Relaxed crystal structures

BrF (P21), relaxed in r2SCAN+rVV10:
{"group": "P2_1", "cell": {"a": 6.543, "b": 3.888, "c": 3.837, "beta": 124.48}, "sites": [["Br", "2a", 0.153, 0, 0.0153], ["F", "2a", 0.3615, 0.3229, 0.0248]]}

Br2O3 (P1), relaxed in r2SCAN+rVV10:
{"group": "P1", "cell": {"a": 4.334, "b": 4.453, "c": 5.852, "alpha": 107.21, "beta": 72.87, "gamma": 87.94}, "sites": [["Br", "1a", 0, 0, 0], ["Br", "1a", 0.6424, 0.4033, 0.5668], ["O", "1a", 0.3911, 0.9079, 0.9452], ["O", "1a", 0.9223, 0.3712, 0.0347], ["O", "1a", 0.8298, 0.0117, 0.3486]]}

BrF2 (C2), relaxed in r2SCAN+rVV10:
{"group": "C2", "cell": {"a": 6.428, "b": 5.623, "c": 6.384, "beta": 87.75}, "sites": [["Br", "2a", 0, 0, 0], ["Br", "2b", 0, 0.7429, 0.5], ["F", "4c", 0.0941, 0.2212, 0.1699], ["F", "4c", 0.1207, 0.7432, 0.2073]]}

BrF2 (P1), relaxed in r2SCAN+rVV10:
{"group": "P1", "cell": {"a": 4.305, "b": 4.49, "c": 6.684, "alpha": 59.26, "beta": 100.16, "gamma": 98.02}, "sites": [["Br", "1a", 0, 0, 0], ["Br", "1a", 0.2593, 0.1052, 0.3549], ["F", "1a", 0.8218, 0.9692, 0.7456], ["F", "1a", 0.3209, 0.6401, 0.0819], ["F", "1a", 0.7107, 0.2976, 0.9345], ["F", "1a", 0.2023, 0.65, 0.5686]]}

BrF2 (P1), relaxed in r2SCAN+rVV10:
{"group": "P1", "cell": {"a": 3.872, "b": 4.62, "c": 6.374, "alpha": 94.26, "beta": 68.66, "gamma": 85.34}, "sites": [["Br", "1a", 0, 0, 0], ["Br", "1a", 0.8441, 0.3932, 0.3643], ["F", "1a", 0.0934, 0.7475, 0.751], ["F", "1a", 0.1979, 0.6799, 0.1477], ["F", "1a", 0.8145, 0.2723, 0.8722], ["F", "1a", 0.5639, 0.133, 0.5269]]}

BrF2 (P1), relaxed in r2SCAN+rVV10:
{"group": "P1", "cell": {"a": 4.579, "b": 4.477, "c": 6.393, "alpha": 78.99, "beta": 70.9, "gamma": 58.45}, "sites": [["Br", "1a", 0, 0, 0], ["Br", "1a", 0.8179, 0.3285, 0.3681], ["F", "1a", 0.1429, 0.7903, 0.7427], ["F", "1a", 0.1739, 0.5214, 0.1634], ["F", "1a", 0.8267, 0.4187, 0.8587], ["F", "1a", 0.5445, 0.1388, 0.524]]}
